Relaxed point defects in MgZr6Sn (P-6m2)

Each is one defect in a periodic cell, named by the atoms that it adds and removes. Nearby atoms may have rearranged, and its site needn't be the most stable one. Unless it was free, the lattice is the bulk crystal's, which may come from another functional.

Sb in place of one Mg atom (Mg5SbSn6Zr36), relaxed in r2SCAN:
48
Lattice="0 0 10.3344 9.4941 5.4814 0 -9.4941 5.4814 0" pbc="T T T"
Sb 0 0 0
Zr -1.552 2.745 0
Zr 1.552 2.745 0
Zr -4.779 2.759 0
Zr 4.779 2.759 0
Zr 0 5.445 0
Zr -6.341 5.453 0
Mg -3.165 5.481 0
Mg 3.165 5.481 0
Zr 6.341 5.453 0
Zr -1.602 8.246 0
Zr 1.602 8.246 0
Zr -1.57 0.906 2.581
Zr 1.57 0.906 2.581
Sn -6.323 3.65 2.589
Zr -3.16 3.661 2.581
Sn 0 3.662 2.589
Zr 3.16 3.661 2.581
Sn 6.323 3.65 2.589
Zr -4.743 6.387 2.581
Zr -1.591 6.396 2.581
Zr 1.591 6.396 2.581
Zr 4.743 6.387 2.581
Zr 0 9.15 2.581
Mg 0 0 5.167
Zr -4.769 2.754 5.167
Zr -1.551 2.763 5.167
Zr 1.551 2.763 5.167
Zr 4.769 2.754 5.167
Zr -6.326 5.443 5.167
Zr 6.326 5.443 5.167
Mg -3.165 5.481 5.167
Zr 0 5.456 5.167
Mg 3.165 5.481 5.167
Zr -1.617 8.239 5.167
Zr 1.617 8.239 5.167
Sn -6.323 3.65 7.745
Sn 0 3.662 7.745
Sn 6.323 3.65 7.745
Zr -1.57 0.906 7.754
Zr 1.57 0.906 7.754
Zr -3.16 3.661 7.753
Zr 3.16 3.661 7.753
Zr -4.743 6.387 7.753
Zr -1.591 6.396 7.753
Zr 1.591 6.396 7.753
Zr 4.743 6.387 7.753
Zr 0 9.15 7.754

Sb in place of one Zr atom (Mg6SbSn6Zr35), relaxed in r2SCAN:
48
Lattice="0 0 10.3344 9.4941 5.4814 0 -9.4941 5.4814 0" pbc="T T T"
Mg 0.031 0.026 0.014
Zr -1.58 2.773 0.006
Zr 1.527 2.778 0.012
Zr -6.265 5.423 0.037
Zr -0.021 5.471 0.006
Mg 3.162 5.45 0.014
Zr -4.66 8.204 0.038
Zr -1.554 0.968 2.586
Zr 1.621 0.952 2.585
Zr 3.156 3.612 2.585
Zr -3.275 3.711 2.585
Sn -0.061 3.695 2.586
Sn 6.429 3.762 2.586
Zr 4.744 6.347 2.585
Sb -4.762 6.408 2.585
Zr 1.555 6.351 2.586
Zr -1.681 6.471 2.585
Sn 3.126 9.003 2.585
Zr 0.045 9.173 2.585
Zr -6.265 5.423 5.133
Zr -4.66 8.204 5.133
Mg 0.031 0.027 5.157
Zr -1.58 2.773 5.165
Zr 1.528 2.779 5.159
Zr 6.336 5.426 5.178
Mg -3.153 5.481 5.207
Zr -0.022 5.471 5.165
Mg 3.162 5.45 5.157
Zr 4.717 8.163 5.19
Zr -1.541 8.286 5.19
Zr 1.639 8.254 5.178
Zr -1.574 0.921 7.753
Zr 1.587 0.918 7.752
Sn -6.318 3.671 7.753
Zr -3.165 3.651 7.753
Sn -0.006 3.663 7.753
Zr 3.168 3.658 7.752
Zr -4.756 6.407 7.753
Zr -1.574 6.406 7.753
Zr 1.585 6.393 7.753
Zr 4.723 6.367 7.753
Sn -3.168 9.127 7.753
Zr 0.017 9.18 7.753
Zr 6.336 5.426 10.328
Mg -3.153 5.481 10.298
Zr 4.718 8.163 10.316
Zr -1.54 8.286 10.316
Zr 1.639 8.253 10.327

Sb in place of one Sn atom (Mg6SbSn5Zr36), relaxed in r2SCAN:
48
Lattice="0 0 10.3344 9.4941 5.4814 0 -9.4941 5.4814 0" pbc="T T T"
Zr -4.777 2.763 0.002
Zr -1.55 2.76 0.004
Zr 1.55 2.76 0.004
Zr 4.777 2.763 0.002
Zr -6.334 5.444 0.002
Zr 0 5.444 0.004
Zr 6.334 5.444 0.002
Zr -1.616 8.237 0.002
Zr 1.616 8.237 0.002
Zr -1.576 0.916 2.584
Zr 1.576 0.916 2.584
Sn -6.329 3.654 2.584
Zr -3.16 3.659 2.584
Sb 0 3.654 2.584
Zr 3.16 3.659 2.584
Sn 6.329 3.654 2.584
Zr -4.741 6.391 2.584
Zr -1.584 6.389 2.584
Zr 1.584 6.389 2.584
Zr 4.741 6.391 2.584
Zr 0 9.143 2.584
Zr -4.777 2.763 5.165
Zr -1.55 2.76 5.163
Zr 1.55 2.76 5.163
Zr 4.777 2.763 5.165
Zr -6.334 5.444 5.165
Zr 0 5.444 5.163
Zr 6.334 5.444 5.165
Mg -3.17 5.485 5.17
Mg 3.17 5.485 5.17
Zr -1.616 8.237 5.165
Zr 1.616 8.237 5.165
Mg 0 10.956 5.17
Zr -1.576 0.913 7.751
Zr 1.576 0.913 7.751
Sn -6.329 3.654 7.751
Zr -3.162 3.66 7.751
Sn 0 3.654 7.751
Zr 3.162 3.66 7.751
Sn 6.329 3.654 7.751
Zr -4.743 6.392 7.751
Zr -1.586 6.39 7.751
Zr 1.586 6.39 7.751
Zr 4.743 6.392 7.751
Zr 0 9.141 7.751
Mg -3.17 5.485 10.331
Mg 3.17 5.485 10.331
Mg 0 10.956 10.331
